Relaxed point defects in MnCaSi2O6 (C2/c)

Each is one defect in a periodic cell, named by the atoms that it adds and removes. Nearby atoms may have rearranged, and its site needn't be the most stable one. Unless it was free, the lattice is the bulk crystal's, which may come from another functional.

One Si vacancy (Ca8Mn8O48Si15, net moment 2 μB), relaxed in r2SCAN+U:
79
Lattice="-8.5711 0 -5.1412 1.3856 -9.116 -5.0943 0 -18.232 0" pbc="T T T"
O -6.539 -26.784 -9.699
O -6.236 -17.356 -9.491
O -6.139 -20.633 -9.299
O -6.044 -11.562 -9.325
Ca -7.251 -24.71 -9.022
Ca -7.503 -15.474 -8.93
Si -5.424 -12.954 -8.873
Si -5.403 -21.965 -8.838
O -4.469 -18.648 -7.938
O -6.287 -22.672 -7.601
O -6.332 -13.603 -7.637
O -4.189 -9.412 -7.565
O -6.872 -9.917 -7.156
O -1.92 -14.549 -7.026
O -1.87 -23.597 -6.876
O -6.93 -18.931 -6.904
O -1.849 -20.349 -6.761
O -1.879 -11.308 -6.761
O -6.64 -6.849 -6.814
O -6.786 -15.929 -6.711
Si -5.307 -9.968 -6.593
Ca -3.41 -7.443 -6.624
Si -5.315 -19.046 -6.53
Ca -7.983 -2.778 -6.486
Mn -8.229 -17.427 -6.393
Mn -3.319 -12.75 -6.373
Ca -8.067 -11.856 -6.428
Mn -3.272 -21.843 -6.31
Si -1.125 -19.011 -6.3
Si -6.098 -14.569 -6.252
Si -1.206 -9.961 -6.28
Si -6.081 -5.464 -6.284
Ca -3.364 -16.51 -6.245
O -4.982 -20.563 -6.075
O -4.963 -11.432 -5.986
O -4.545 -14.499 -5.822
O -4.566 -5.443 -5.685
O -4.746 -18.063 -5.416
O -5.171 -8.939 -5.237
O -0.11 -22.647 -5.075
O -7.042 -13.85 -5.082
O -0.204 -13.503 -5.131
O -2.098 -9.259 -5.053
O -7.092 -4.842 -5.105
O -1.909 -18.304 -5.018
O -2.61 -21.974 -4.297
O -2.62 -12.822 -4.256
O -2.64 -6.851 -4.277
O -2.414 -15.928 -4.132
Si -6.063 -8.334 -3.981
Si -1.06 -21.957 -3.874
Ca -4.274 -19.735 -3.856
Mn 1.034 -19.094 -3.861
Si -1.046 -12.804 -3.887
Ca -4.036 -10.841 -3.853
Mn 1.032 -9.987 -3.938
Si -1.912 -8.194 -3.762
Mn -3.945 -5.469 -3.81
Si -1.794 -17.325 -3.678
Mn -3.955 -14.427 -3.749
O -0.329 -11.411 -3.483
O -0.415 -20.576 -3.399
O -5.28 -15.473 -3.36
O -0.364 -8.13 -3.357
O -5.434 -6.986 -3.385
O -5.235 -3.917 -3.388
O -5.236 -12.75 -3.336
O -0.244 -17.34 -3.156
O -2.71 -18.023 -2.481
O -0.772 -13.758 -2.525
O -2.795 -8.863 -2.517
O -0.801 -4.727 -2.538
Si -1.765 -5.4 -1.371
Si -1.714 -14.498 -1.333
Mn 0.34 -8.227 -1.326
O -1.028 -15.896 -0.925
O -0.94 -9.989 -0.853
O -1.158 -6.772 -0.841
O -1.024 -0.937 -0.715
